Relaxed structures from a DFT study of interstitial Ti in B4C (Cm)

They can include metastable forms and reference structures, such as a clean host or a free molecule. Learned potentials proposed many of the starting structures, and made any amorphous part.

A periodic cell (B252C63Ti, charge -1, net moment 1 μB), relaxed in r2SCAN:
316
Lattice="1.4589 0 13.2618 -10.6971 -8.391 -4.4211 10.6971 -8.391 4.4211" pbc="T T T"
B -8.33 -9.318 -3.055
B -8.321 -7.511 -3.064
B -5.377 -9.773 -2.154
B -5.379 -7.019 -2.146
B -4.502 -11.197 -1.637
B -8.888 -8.415 -1.618
B -4.498 -5.596 -1.631
B -6.3 -11.193 -1.524
B -6.3 -5.596 -1.513
C -5.249 -8.4 -1.328
B -6.59 -8.381 -0.852
B -2.204 -5.596 -0.859
B -2.211 -11.189 -0.846
C -3.554 -11.198 -0.349
C -7.925 -8.382 -0.336
C -3.54 -5.597 -0.344
C -2.637 -13.992 -0.028
B -4.378 -8.398 -0.008
C -2.652 -8.415 -0.041
C -2.649 -2.797 -0.026
B 0 -0.013 0.016
B 0.928 -7.06 0.404
B 0.872 -15.359 0.536
B -3.494 -12.556 0.515
B 0.875 -12.63 0.529
B -3.508 -9.838 0.516
B 0.865 -9.759 0.525
B -7.863 -9.727 0.532
B -7.876 -7.023 0.528
B -3.493 -6.965 0.516
B -3.504 -4.235 0.524
B 0.866 -4.171 0.474
B 0.865 -1.455 0.546
B 2.423 -6.526 1.245
B -1.992 -14.895 1.342
B -1.988 -13.095 1.337
B -6.353 -10.267 1.349
B -1.997 -9.316 1.336
B -1.981 -7.533 1.306
B -0.54 -6.578 1.263
B -6.362 -6.489 1.34
B -0.576 -4.724 1.344
B 2.4 -4.705 1.259
B -1.994 -3.703 1.342
B -2 -1.902 1.349
B -0.572 -15.887 1.442
B -0.57 -12.105 1.429
B 2.377 -12.08 1.35
B -0.578 -10.291 1.429
B 2.361 -10.271 1.357
B -4.94 -9.295 1.425
B -4.938 -7.481 1.425
B -0.579 -0.923 1.449
B 1.037 -7.097 2.123
B 0.97 -4.188 2.185
B 0.941 -15.375 2.284
B -3.423 -12.569 2.263
B 0.942 -12.609 2.276
B 5.317 -12.566 2.275
B -3.431 -9.822 2.264
B 5.316 -9.815 2.266
B -7.777 -9.728 2.284
B 0.894 -9.735 2.304
B -7.796 -7.003 2.276
B -3.411 -6.977 2.264
B 5.327 -6.973 2.258
B -3.43 -4.223 2.273
B 5.32 -4.226 2.264
B 0.913 -1.471 2.314
B 1.881 -5.654 2.646
B -0.067 -5.824 2.674
B -2.553 -13.991 2.783
B 1.803 -11.173 2.791
B -2.549 -8.419 2.797
B 6.193 -8.394 2.785
B -2.578 -2.784 2.811
B 0.01 -11.185 2.905
B -4.346 -8.39 2.895
B 4.392 -8.388 2.887
C 1.078 -13.991 3.101
C -3.291 -11.203 3.088
C 5.44 -11.189 3.095
C -7.662 -8.368 3.111
C 0.949 -8.349 3.088
C -3.272 -5.603 3.094
C 5.461 -5.602 3.089
C 0.983 -2.855 3.141
B 4.117 -5.588 3.548
B -0.266 -13.985 3.57
B -4.621 -11.176 3.583
B 4.096 -11.183 3.574
B -9.011 -8.373 3.575
B 8.484 -8.397 3.582
B -4.603 -5.602 3.599
B -0.412 -7.888 3.668
B -0.402 -3.147 3.751
C -1.605 -13.986 4.072
C -5.954 -11.172 4.096
C 2.758 -11.18 4.08
C -1.691 -8.52 4.125
C 7.141 -8.395 4.075
C -0.66 -6.315 4.068
C -5.96 -5.594 4.075
C 2.782 -5.596 4.054
C -1.726 -2.677 4.128
Ti 0.784 -4.792 4.331
B 1.945 -13.982 4.422
C 3.677 -13.981 4.397
B -2.44 -11.227 4.426
C -0.702 -11.21 4.399
B 6.313 -11.19 4.415
B -6.797 -8.38 4.43
C -5.065 -8.386 4.4
B 1.873 -8.37 4.384
C 3.652 -8.384 4.372
B -2.284 -5.626 4.357
B 6.327 -5.599 4.413
B 1.936 -2.755 4.441
C 3.683 -2.78 4.4
B -1.558 -12.641 4.946
B 2.814 -12.542 4.944
B -1.571 -9.819 4.928
B 2.79 -9.806 4.923
B 7.189 -9.756 4.94
B 2.815 -6.972 4.93
B 7.194 -7.036 4.94
B -5.924 -9.815 4.953
B -1.714 -7.196 4.972
B -5.928 -6.949 4.951
B 2.882 -4.202 4.98
B -1.486 -4.039 4.964
B 4.312 -9.285 5.745
B -0.057 -6.43 5.734
B -0.049 -15.863 5.77
B 4.328 -13.08 5.758
B -0.05 -12.099 5.764
B 5.747 -12.098 5.845
B -0.059 -10.3 5.758
B 5.736 -10.278 5.839
B -4.415 -9.29 5.77
B 1.35 -9.29 5.838
B -4.423 -7.478 5.775
B 4.322 -7.488 5.753
B 5.749 -6.504 5.843
B -2.957 -4.675 5.798
B 5.765 -4.688 5.846
B 4.363 -3.679 5.782
B -0.053 -0.875 5.771
B 1.38 -14.887 5.86
B 1.377 -13.076 5.856
B -3.002 -12.122 5.858
B -3.007 -10.311 5.859
B -7.373 -9.294 5.859
B -7.373 -7.48 5.861
B 1.36 -7.462 5.867
B -3.022 -6.466 5.864
B 1.399 -1.825 5.885
B 1.419 -3.603 6.018
B -0.101 -4.553 6.073
B -1.484 -12.622 6.696
B 2.895 -12.557 6.691
B -5.857 -9.81 6.697
B -1.492 -9.786 6.686
B 2.879 -9.804 6.675
B 7.254 -9.765 6.687
B -5.862 -6.968 6.701
B -1.478 -7.021 6.68
B 2.887 -6.959 6.684
B 7.263 -7.02 6.688
B 2.946 -4.186 6.737
B -1.573 -4.124 6.774
B 3.782 -13.977 7.21
B -0.614 -11.2 7.207
B -4.983 -8.389 7.215
B 3.758 -8.387 7.198
B 3.815 -2.769 7.226
B 1.981 -13.979 7.329
B -2.408 -11.201 7.323
B 6.329 -11.191 7.308
B -6.781 -8.394 7.335
B 1.961 -8.388 7.311
B 10.711 -8.409 7.34
B -2.429 -5.598 7.346
B -0.678 -5.563 7.292
B 6.348 -5.595 7.313
B 2.02 -2.748 7.375
C -1.343 -13.982 7.533
C -5.731 -11.192 7.513
C 3.017 -11.177 7.508
C -1.36 -8.404 7.51
C 7.395 -8.387 7.519
C -5.737 -5.59 7.519
C 3.007 -5.581 7.518
C -1.373 -2.723 7.565
B 1.673 -11.189 7.982
B -2.702 -8.381 7.979
B 6.051 -8.398 7.986
B 1.656 -5.603 7.99
C 0.338 -11.201 8.496
C -4.036 -8.392 8.506
C 4.71 -8.393 8.486
C 0.328 -5.607 8.531
B -0.476 -13.988 8.847
C 1.256 -13.985 8.822
B -4.857 -11.191 8.832
C -3.127 -11.195 8.812
B 3.888 -11.188 8.831
C 5.62 -11.186 8.803
C -7.507 -8.404 8.831
B -0.496 -8.406 8.828
C 1.24 -8.4 8.802
C 9.998 -8.371 8.828
C -3.156 -5.604 8.822
B 3.888 -5.592 8.832
C 5.623 -5.591 8.801
C 1.262 -2.778 8.834
B 8.258 -8.358 8.851
B -4.88 -5.599 8.85
B -0.482 -2.775 8.851
B 4.766 -7.031 9.346
B 0.398 -15.421 9.371
B -3.984 -12.631 9.353
B 0.393 -12.553 9.368
B 4.768 -12.624 9.355
B -3.99 -9.754 9.361
B 0.382 -9.839 9.351
B 4.764 -9.754 9.354
B 9.123 -9.769 9.364
B -4.002 -7.034 9.371
B 0.379 -6.974 9.364
B 9.141 -6.939 9.368
B -4.004 -4.165 9.368
B 0.39 -4.224 9.364
B 4.771 -4.154 9.356
B 0.392 -1.347 9.376
B 6.292 -12.087 10.15
B 1.903 -14.886 10.192
B 1.902 -13.086 10.189
B -2.479 -12.097 10.181
B -2.482 -10.298 10.178
B 6.279 -10.279 10.176
B 1.892 -9.303 10.163
B 1.893 -7.505 10.168
B -2.486 -6.498 10.183
B 6.272 -6.489 10.17
B -2.487 -4.694 10.183
B 6.273 -4.7 10.177
B 1.9 -3.688 10.185
B 1.899 -1.886 10.197
B -1.048 -14.9 10.276
B -1.052 -13.082 10.276
B 3.325 -12.098 10.268
B -5.435 -10.289 10.27
B 3.32 -10.283 10.263
B -1.06 -9.315 10.263
B 7.691 -9.263 10.286
B -1.066 -7.5 10.264
B 7.696 -7.455 10.278
B -5.444 -6.511 10.284
B 3.321 -6.509 10.254
B 3.324 -4.681 10.257
B -1.058 -3.698 10.269
B -1.052 -1.881 10.284
B 0.467 -15.412 11.121
B 0.464 -12.567 11.117
B 4.848 -12.613 11.101
B 0.457 -9.828 11.099
B 4.842 -9.77 11.101
B 9.207 -9.779 11.117
B 0.452 -6.988 11.093
B 4.843 -7.02 11.092
B 9.212 -6.951 11.119
B 0.457 -4.215 11.098
B 4.842 -4.171 11.099
B 0.461 -1.371 11.125
B 1.341 -13.989 11.637
B 5.718 -11.194 11.617
B 1.332 -8.412 11.604
B 10.085 -8.37 11.636
B 5.713 -5.597 11.615
B 1.334 -2.794 11.631
B -0.456 -13.991 11.745
B 3.919 -11.192 11.74
B -0.466 -8.408 11.732
B 8.291 -8.371 11.746
B 3.927 -5.592 11.702
B -0.461 -2.797 11.748
C 0.59 -11.194 11.937
C 4.989 -8.39 11.921
C 0.585 -5.603 11.884
B 3.62 -13.988 12.421
B 7.984 -11.195 12.423
B 3.64 -8.434 12.369
B 8.005 -5.594 12.402
B 3.623 -2.793 12.412
C 2.285 -13.997 12.933
C 6.642 -11.201 12.922
C 2.301 -8.441 12.86
C 11.043 -8.384 12.923
C 6.664 -5.598 12.905
C 2.283 -2.796 12.913
C 3.193 -11.195 13.24
B 5.853 -8.399 13.244
C 7.58 -8.395 13.233
B 1.481 -5.614 13.171
C 3.218 -5.605 13.159
B 1.461 -11.197 13.261
B 6.706 -9.838 13.78
B 6.727 -6.961 13.769
B 8.218 -9.295 14.603
B 8.225 -7.497 14.602
B 5.253 -13.079 14.704
B 5.261 -9.299 14.682
B 5.29 -7.489 14.658
B 5.268 -3.713 14.672
C 11.288 -8.392 16.375

A periodic cell (B252C63Ti, charge +1, net moment 1 μB), relaxed in r2SCAN with forces of up to 0.15 eV/Å left:
316
Lattice="1.4589 0 13.2618 -10.6971 -8.391 -4.4211 10.6971 -8.391 4.4211" pbc="T T T"
B -8.283 -9.286 -3.064
B -8.306 -7.488 -3.08
B -5.364 -9.764 -2.153
B -5.372 -7.011 -2.153
B -4.491 -11.188 -1.634
B -8.844 -8.38 -1.626
B -4.498 -5.579 -1.636
B -6.287 -11.188 -1.525
B -6.301 -5.593 -1.529
C -5.233 -8.388 -1.331
B -2.234 -5.616 -0.859
B -2.211 -11.188 -0.848
B -6.568 -8.381 -0.841
C -2.99 -2.795 -0.465
C -3.548 -11.188 -0.342
C -7.907 -8.384 -0.337
C -3.554 -5.589 -0.331
C -2.641 -13.991 -0.026
B -4.37 -8.387 -0.005
C -2.641 -8.385 -0.026
B -0.013 -5.592 0
Ti -1.09 -2.809 0.176
B 0.875 -15.345 0.521
B -3.5 -12.551 0.518
B 0.865 -12.625 0.521
B -7.87 -9.751 0.514
B -3.5 -9.826 0.518
B 0.865 -9.752 0.522
B -7.874 -7.024 0.521
B 0.876 -7.033 0.522
B -3.506 -6.948 0.528
B -3.398 -4.168 0.479
B 0.931 -4.178 0.529
B 0.93 -1.418 0.528
B -1.995 -14.889 1.347
B -1.995 -13.089 1.339
B 2.375 -12.091 1.341
B -6.361 -10.289 1.329
B 2.375 -10.286 1.342
B -1.994 -9.288 1.339
B -1.995 -7.488 1.347
B -6.367 -6.488 1.34
B 2.392 -6.498 1.341
B -0.564 -15.871 1.433
B -0.578 -12.098 1.426
B -0.579 -10.279 1.426
B -4.944 -9.301 1.423
B -4.948 -7.484 1.43
B -0.563 -6.508 1.433
B 2.414 -4.7 1.357
B -0.532 -4.71 1.526
B -0.531 -0.889 1.521
B -1.998 -3.793 1.673
B -1.998 -1.808 1.669
B 5.306 -9.812 2.25
B 0.956 -15.355 2.274
B -3.429 -12.562 2.267
B 0.935 -12.612 2.268
B 5.306 -12.564 2.25
B -7.793 -9.765 2.258
B -3.429 -9.815 2.267
B 0.935 -9.765 2.268
B -7.803 -7.014 2.267
B -3.435 -6.974 2.273
B 0.957 -7.022 2.274
B 5.325 -6.974 2.268
B -3.464 -4.226 2.319
B 0.993 -4.176 2.296
B 5.333 -4.221 2.268
B 0.993 -1.419 2.295
B -2.556 -13.983 2.787
B 1.795 -11.189 2.788
B -2.556 -8.394 2.787
B 6.199 -8.406 2.785
B 1.854 -5.607 2.796
B 0.008 -11.189 2.896
B -4.352 -8.395 2.897
B 4.397 -8.393 2.892
B 0.062 -5.606 2.931
B -2.628 -2.797 2.954
C 1.071 -13.985 3.096
C -3.295 -11.188 3.092
C 5.313 -11.188 3.051
C -7.66 -8.394 3.085
C 1.072 -8.392 3.097
C -3.327 -5.621 3.118
C 5.465 -5.597 3.09
C 1.058 -2.798 3.112
B 3.988 -11.188 3.542
B -9.008 -8.365 3.538
B -0.271 -13.973 3.578
B -4.638 -11.188 3.564
B -0.271 -8.403 3.578
B 8.464 -8.37 3.562
B -4.666 -5.606 3.593
B 4.13 -5.604 3.58
B -0.282 -2.797 3.632
C -1.61 -13.981 4.078
C -5.978 -11.188 4.068
C 2.693 -11.188 4.109
C -1.61 -8.396 4.078
C 7.143 -8.396 4.09
C -6.005 -5.59 4.085
C 2.791 -5.602 4.084
C -1.613 -2.797 4.167
B 1.941 -13.986 4.42
C 3.676 -13.978 4.391
B -2.431 -11.188 4.416
C -0.699 -11.188 4.394
B 6.203 -11.188 4.356
B -6.799 -8.391 4.408
C -5.071 -8.39 4.387
B 1.941 -8.391 4.42
C 3.676 -8.399 4.391
B 10.685 -8.395 4.42
B -2.432 -5.605 4.418
C -0.691 -5.601 4.4
B 6.327 -5.599 4.416
B 1.949 -2.798 4.421
C 3.682 -2.798 4.382
B -1.558 -12.622 4.943
B -5.927 -9.828 4.931
B -1.558 -9.755 4.943
B 7.295 -9.816 4.901
B -5.938 -6.954 4.94
B -1.558 -7.039 4.941
B 2.823 -6.962 4.943
B 7.191 -7.037 4.949
B 2.827 -4.236 4.936
B 2.802 -12.55 4.951
B 2.802 -9.826 4.951
B -1.555 -4.177 4.968
B 4.336 -3.697 5.75
B -0.051 -15.874 5.762
B 4.326 -13.08 5.76
B -3.001 -12.097 5.848
B -0.049 -12.089 5.765
B 5.747 -12.092 5.841
B -3.002 -10.28 5.848
B -0.05 -10.287 5.765
B 5.746 -10.286 5.842
B -7.371 -9.299 5.834
B -4.42 -9.288 5.753
B 4.326 -9.297 5.76
B -7.379 -7.488 5.845
B -4.426 -7.49 5.757
B 4.33 -7.498 5.761
B -3.002 -6.51 5.849
B -0.05 -6.503 5.762
B -0.045 -4.706 5.769
B 5.753 -4.686 5.845
B 1.382 -3.71 5.846
B 1.381 -1.885 5.846
B -0.045 -0.889 5.769
B 1.375 -14.896 5.851
B 1.367 -13.083 5.857
B 1.368 -9.294 5.857
B 1.374 -7.481 5.851
B 5.749 -6.502 5.85
B -3.009 -4.697 5.85
B -1.486 -12.609 6.691
B 2.886 -12.562 6.694
B -5.851 -9.811 6.678
B -1.486 -9.768 6.691
B 2.886 -9.814 6.694
B 7.235 -9.76 6.737
B -5.864 -6.972 6.686
B -1.487 -7.026 6.691
B 2.894 -6.971 6.689
B 7.262 -7.012 6.694
B -1.491 -4.188 6.69
B 2.905 -4.22 6.68
B 3.761 -13.981 7.208
B -0.612 -11.188 7.211
B -4.985 -8.391 7.204
B 3.761 -8.396 7.208
B -0.614 -5.608 7.205
B 3.778 -2.797 7.194
B 1.967 -13.987 7.324
B -2.405 -11.189 7.319
B 6.286 -11.188 7.334
B -6.783 -8.397 7.312
B 1.967 -8.39 7.323
B -2.413 -5.605 7.321
B 6.345 -5.591 7.317
B 1.99 -2.797 7.296
B 10.758 -8.383 7.35
C -1.353 -13.981 7.518
C -5.675 -11.188 7.492
C 3.008 -11.188 7.52
C -1.353 -8.396 7.519
C 7.371 -8.367 7.537
C -5.74 -5.6 7.509
C 3.036 -5.591 7.506
C -1.364 -2.797 7.472
B 1.666 -11.188 7.994
B -2.697 -8.394 7.99
B 6.031 -8.382 8.01
B 1.689 -5.62 7.961
C 0.332 -11.188 8.507
C -4.036 -8.394 8.493
C 4.693 -8.395 8.506
C 0.353 -5.616 8.472
B -0.461 -2.797 8.748
B -0.486 -13.986 8.84
C 1.247 -13.987 8.816
B -4.838 -11.188 8.832
C -3.113 -11.188 8.815
B 3.865 -11.188 8.849
C 5.585 -11.188 8.817
C -7.507 -8.389 8.809
B -0.486 -8.39 8.84
C 1.247 -8.389 8.817
B 8.265 -8.382 8.839
C 10.005 -8.385 8.821
B -4.871 -5.601 8.828
C -3.142 -5.603 8.802
B 3.897 -5.595 8.829
C 5.626 -5.596 8.808
C 1.256 -2.797 8.756
B -4.003 -4.16 9.346
B 0.406 -4.244 9.297
B 0.407 -1.35 9.296
B 0.389 -15.421 9.361
B -3.976 -12.625 9.359
B 0.385 -12.552 9.366
B 4.745 -12.622 9.367
B -3.975 -9.751 9.36
B 0.385 -9.825 9.366
B 4.745 -9.754 9.367
B 9.142 -9.809 9.389
B -3.99 -7.034 9.357
B 0.389 -6.956 9.361
B 4.76 -7.032 9.361
B 9.139 -6.947 9.362
B 4.769 -4.158 9.351
B -2.493 -4.7 10.143
B -1.059 -3.739 10.125
B 1.903 -3.711 10.123
B -1.059 -1.855 10.124
B 1.903 -1.883 10.123
B 1.896 -14.891 10.184
B 1.893 -13.089 10.187
B -2.47 -12.089 10.182
B 6.262 -12.089 10.181
B -2.47 -10.287 10.182
B 6.261 -10.287 10.181
B 1.893 -9.287 10.187
B 1.896 -7.485 10.184
B -2.483 -6.493 10.178
B 6.272 -6.495 10.178
B 6.277 -4.697 10.174
B -1.058 -14.9 10.269
B -1.055 -13.082 10.274
B 3.307 -12.097 10.281
B -5.414 -10.281 10.267
B 3.306 -10.279 10.281
B -1.055 -9.294 10.274
B 7.688 -9.288 10.271
B -1.058 -7.476 10.269
B 7.695 -7.475 10.27
B -5.43 -6.505 10.26
B 3.318 -6.498 10.265
B 3.325 -4.686 10.255
B 0.457 -15.417 11.111
B 0.458 -12.566 11.114
B 4.828 -12.611 11.112
B 0.459 -9.809 11.114
B 4.827 -9.765 11.113
B 9.206 -9.798 11.111
B 0.457 -6.959 11.112
B 4.833 -7.013 11.106
B 9.209 -6.959 11.111
B 0.445 -4.205 11.055
B 4.845 -4.174 11.098
B 0.445 -1.388 11.053
B -0.725 -2.795 11.492
B 1.433 -2.797 11.51
B 1.333 -13.993 11.631
B 5.703 -11.188 11.625
B 1.333 -8.383 11.631
B 10.083 -8.377 11.626
B 5.712 -5.594 11.625
B -0.462 -13.992 11.745
B 3.906 -11.188 11.748
B -0.462 -8.385 11.746
B 8.284 -8.381 11.741
B 3.914 -5.59 11.733
C 0.589 -11.188 11.935
C 4.957 -8.385 11.93
C 0.574 -5.559 11.93
B 3.616 -13.98 12.407
B 7.995 -11.188 12.395
B 3.616 -8.397 12.407
B 8 -5.591 12.41
B 3.687 -2.798 12.367
C 2.281 -13.989 12.922
C 6.656 -11.188 12.907
C 2.281 -8.388 12.922
C 11.051 -8.369 12.892
C 6.661 -5.591 12.914
C 2.368 -2.798 12.889
C 3.186 -11.188 13.238
B 5.826 -8.384 13.249
C 7.555 -8.382 13.223
C 3.19 -5.597 13.23
B 1.453 -11.188 13.258
B 6.694 -9.825 13.767
B 6.707 -6.951 13.778
B 8.205 -9.285 14.564
B 8.214 -7.492 14.599
B 5.254 -13.086 14.679
B 5.255 -9.291 14.679
B 5.267 -7.48 14.681
B 5.283 -3.704 14.687
C 11.271 -8.426 16.35

A periodic cell (B252C63Ti, charge +3, net moment 1 μB), relaxed in r2SCAN with forces of up to 0.11 eV/Å left:
316
Lattice="1.4589 0 13.2618 -10.6971 -8.391 -4.4211 10.6971 -8.391 4.4211" pbc="T T T"
B -8.269 -9.256 -3.092
B -8.302 -7.461 -3.085
B -5.359 -9.765 -2.15
B -5.377 -7.016 -2.15
B -4.481 -11.189 -1.635
B -8.839 -8.343 -1.619
B -4.51 -5.597 -1.635
B -6.262 -11.189 -1.517
B -6.302 -5.592 -1.515
C -5.229 -8.393 -1.327
B -2.226 -5.622 -0.872
B -2.211 -11.188 -0.842
B -6.564 -8.364 -0.849
C -3.55 -11.189 -0.335
C -7.903 -8.372 -0.332
C -3.561 -5.605 -0.345
C -2.646 -13.982 -0.019
B -0.007 -11.189 0
B -4.376 -8.396 0.002
C -2.646 -8.396 -0.02
C -2.704 -2.796 -0.05
B 0.889 -15.322 0.519
B 0.868 -12.62 0.526
B -3.507 -12.545 0.529
B -3.506 -9.832 0.529
B 0.868 -9.758 0.526
B -7.848 -9.718 0.527
B 0.889 -7.058 0.517
B -7.874 -7.015 0.532
B -3.508 -6.964 0.526
B -3.571 -4.261 0.513
B 0.912 -4.195 0.519
B 0.913 -1.404 0.522
B -2.001 -14.875 1.349
B 2.378 -12.088 1.347
B 2.377 -10.289 1.347
B -1.999 -9.299 1.35
B -2.002 -7.503 1.348
B 2.395 -6.527 1.335
B 2.428 -4.732 1.328
B -2.119 -3.751 1.295
B -0.563 -15.836 1.435
B -1.999 -13.079 1.35
B -0.577 -12.096 1.435
B -6.363 -10.277 1.35
B -0.577 -10.282 1.435
B -4.945 -9.298 1.442
B -4.953 -7.484 1.436
B -6.372 -6.489 1.353
B -0.564 -6.543 1.431
B -0.563 -4.795 1.407
B -0.563 -0.806 1.413
Ti -0.496 -2.803 2.237
B 0.957 -15.33 2.276
B -3.436 -12.559 2.28
B 0.94 -12.606 2.274
B 5.315 -12.563 2.272
B -7.805 -9.751 2.28
B -3.436 -9.818 2.28
B 0.939 -9.772 2.274
B 5.316 -9.814 2.272
B -7.813 -7.012 2.277
B -3.437 -6.976 2.274
B 0.958 -7.047 2.274
B 5.319 -6.969 2.271
B -3.486 -4.239 2.288
B 1.078 -4.236 2.297
B 5.338 -4.221 2.271
B 1.076 -1.361 2.303
B -2.56 -13.981 2.797
B 1.812 -11.188 2.794
B -2.56 -8.396 2.796
B 6.187 -8.389 2.786
B 1.857 -5.645 2.8
B -2.602 -2.794 2.841
B 0.015 -11.189 2.907
B -4.356 -8.394 2.909
B 4.395 -8.395 2.906
B 0.035 -5.619 2.922
C 1.071 -13.976 3.105
C -3.315 -11.189 3.109
C 5.426 -11.188 3.096
C -7.689 -8.39 3.1
C 1.071 -8.401 3.104
C -3.322 -5.602 3.103
C 5.467 -5.593 3.095
C 1.183 -2.8 3.171
B 8.471 -8.364 3.549
B -0.273 -13.954 3.586
B -4.658 -11.189 3.588
B 4.078 -11.188 3.564
B -9.024 -8.368 3.601
B -0.273 -8.423 3.584
B -4.666 -5.618 3.591
B 4.132 -5.62 3.572
C -1.613 -13.982 4.085
C -6.006 -11.188 4.081
C 2.751 -11.188 4.089
C -1.612 -8.395 4.084
C 7.136 -8.381 4.076
C -6.001 -5.594 4.09
C 2.792 -5.612 4.088
C -1.511 -2.797 4.127
B 1.94 -13.979 4.426
C 3.673 -13.979 4.401
B -2.439 -11.189 4.425
C -0.706 -11.188 4.399
B 6.276 -11.189 4.416
B -6.814 -8.394 4.425
C -5.081 -8.394 4.397
B 1.94 -8.397 4.424
C 3.673 -8.398 4.4
B -2.451 -5.604 4.417
C -0.714 -5.615 4.391
B 6.321 -5.592 4.424
B 0.1 -2.833 4.389
B 2.088 -2.794 4.413
C 3.754 -2.797 4.413
B -5.944 -9.83 4.948
B 7.13 -9.726 4.934
B -5.942 -6.957 4.947
B -1.565 -7.04 4.943
B 7.189 -7.023 4.948
B 2.851 -4.264 4.946
B -1.566 -12.621 4.951
B 2.804 -12.545 4.951
B -1.567 -9.756 4.95
B 2.804 -9.832 4.951
B 2.823 -6.97 4.952
B -1.605 -4.168 4.955
B 8.578 -10.235 5.727
B -0.094 -4.7 5.715
B -0.088 -0.888 5.726
B -0.049 -15.87 5.764
B 4.304 -13.083 5.773
B -0.056 -12.088 5.768
B -0.057 -10.288 5.768
B -4.43 -9.298 5.765
B 4.304 -9.293 5.773
B -4.43 -7.497 5.764
B 4.325 -7.496 5.774
B -0.047 -6.503 5.759
B 1.367 -3.688 5.801
B 4.335 -3.708 5.771
B 1.366 -1.895 5.807
B 1.373 -14.891 5.854
B 1.362 -13.076 5.858
B -3.008 -12.096 5.857
B 5.713 -12.097 5.861
B -3.009 -10.281 5.857
B 5.713 -10.278 5.862
B -7.384 -9.299 5.859
B 1.362 -9.3 5.857
B -7.384 -7.481 5.855
B 1.373 -7.484 5.852
B -3.01 -6.507 5.852
B 5.744 -6.503 5.857
B -3.026 -4.692 5.862
B 5.752 -4.689 5.863
B -1.491 -12.611 6.697
B 2.875 -12.561 6.702
B -5.868 -9.814 6.697
B -1.491 -9.765 6.697
B 2.875 -9.815 6.701
B 7.208 -9.746 6.709
B -5.861 -6.966 6.692
B -1.482 -7.016 6.694
B 2.884 -6.973 6.697
B 7.26 -7.011 6.696
B -1.507 -4.175 6.7
B 2.891 -4.233 6.7
B 3.753 -13.983 7.219
B -0.616 -11.188 7.215
B -4.986 -8.393 7.211
B 3.753 -8.393 7.218
B -0.607 -5.586 7.211
B 3.746 -2.797 7.217
B 1.958 -13.986 7.33
B -2.411 -11.188 7.326
B 6.314 -11.19 7.347
B -6.777 -8.383 7.318
B 1.957 -8.391 7.328
B 10.732 -8.366 7.347
B -2.413 -5.596 7.327
B 6.34 -5.593 7.33
B 1.944 -2.795 7.32
C -1.358 -13.989 7.52
C -5.745 -11.188 7.529
C 3.009 -11.188 7.525
C -1.358 -8.385 7.518
C 7.375 -8.384 7.526
C -5.731 -5.595 7.519
C 3.007 -5.594 7.519
C -1.362 -2.797 7.512
B 1.666 -11.188 8.003
B -2.7 -8.396 7.998
B 6.031 -8.368 8.013
B 1.673 -5.616 8.022
C 0.328 -11.188 8.506
C -4.04 -8.392 8.502
C 4.696 -8.392 8.51
C 0.329 -5.59 8.504
B -0.491 -13.986 8.843
C 1.24 -13.986 8.82
B -4.861 -11.189 8.843
C -3.128 -11.188 8.814
B 3.874 -11.188 8.847
C 5.607 -11.189 8.829
C -7.485 -8.372 8.809
B -0.492 -8.391 8.842
C 1.24 -8.39 8.819
B 8.247 -8.382 8.841
C 9.985 -8.374 8.816
B -4.862 -5.591 8.838
C -3.13 -5.594 8.818
B 3.883 -5.592 8.845
C 5.615 -5.591 8.817
B -0.499 -2.797 8.843
C 1.229 -2.797 8.816
B 0.38 -15.419 9.37
B -3.982 -12.625 9.362
B 4.749 -12.625 9.373
B 0.381 -12.549 9.368
B -3.982 -9.753 9.363
B 0.381 -9.828 9.367
B 4.749 -9.751 9.372
B 9.098 -9.813 9.375
B -3.991 -7.031 9.363
B 0.379 -6.957 9.368
B 4.755 -7.029 9.367
B 9.132 -6.946 9.366
B -3.992 -4.156 9.365
B 0.379 -4.233 9.368
B 4.753 -4.156 9.369
B 0.378 -1.36 9.369
B 1.891 -14.885 10.188
B 1.889 -13.085 10.188
B -2.472 -12.089 10.179
B 6.257 -12.088 10.192
B -2.472 -10.289 10.179
B 6.258 -10.287 10.192
B 1.889 -9.29 10.186
B 1.89 -7.49 10.187
B -2.483 -6.494 10.184
B 6.267 -6.489 10.183
B -2.486 -4.694 10.186
B 6.266 -4.688 10.186
B 1.891 -3.699 10.19
B 1.89 -1.895 10.191
B -1.063 -14.895 10.278
B -1.059 -13.079 10.275
B 3.308 -12.097 10.28
B -5.415 -10.279 10.279
B 3.308 -10.28 10.28
B -1.059 -9.299 10.274
B 7.674 -9.293 10.282
B -1.064 -7.482 10.277
B 7.687 -7.478 10.275
B -5.427 -6.491 10.272
B 3.313 -6.505 10.275
B 3.312 -4.687 10.279
B -1.067 -3.709 10.276
B -1.067 -1.886 10.276
B 0.454 -15.403 11.118
B 0.455 -12.561 11.116
B 4.826 -12.61 11.12
B 0.455 -9.815 11.115
B 4.826 -9.766 11.119
B 9.193 -9.808 11.121
B 0.452 -6.973 11.116
B 4.836 -7.02 11.112
B 9.212 -6.967 11.117
B 0.453 -4.221 11.119
B 4.828 -4.172 11.118
B 0.452 -1.373 11.119
B 1.329 -13.982 11.635
B 5.702 -11.188 11.638
B 1.329 -8.394 11.633
B 10.088 -8.395 11.634
B 5.71 -5.594 11.632
B 1.323 -2.797 11.642
B -0.467 -13.982 11.75
B -0.467 -8.396 11.749
B 8.283 -8.389 11.749
B 3.92 -5.604 11.737
B -0.48 -2.797 11.738
B 3.905 -11.189 11.752
C 0.588 -11.188 11.939
C 4.967 -8.39 11.94
C 0.588 -5.594 11.947
B 3.622 -13.967 12.407
B 7.99 -11.187 12.419
B 3.622 -8.411 12.405
B 7.996 -5.589 12.419
B 3.612 -2.798 12.425
C 2.284 -13.975 12.92
C 6.655 -11.188 12.924
C 2.284 -8.404 12.918
C 11.026 -8.394 12.926
C 6.656 -5.595 12.923
C 2.268 -2.798 12.956
B 1.479 -16.755 13.248
C 3.186 -11.189 13.242
C 7.566 -8.391 13.239
B 1.48 -5.625 13.245
C 3.212 -5.615 13.227
B 5.834 -8.395 13.259
B 6.705 -9.83 13.786
B 6.705 -6.955 13.784
B 8.211 -9.291 14.607
B 8.213 -7.491 14.605
B 5.26 -13.073 14.694
B 5.261 -9.305 14.694
B 5.269 -7.496 14.693
B 5.282 -3.709 14.699
C 11.285 -8.393 16.37
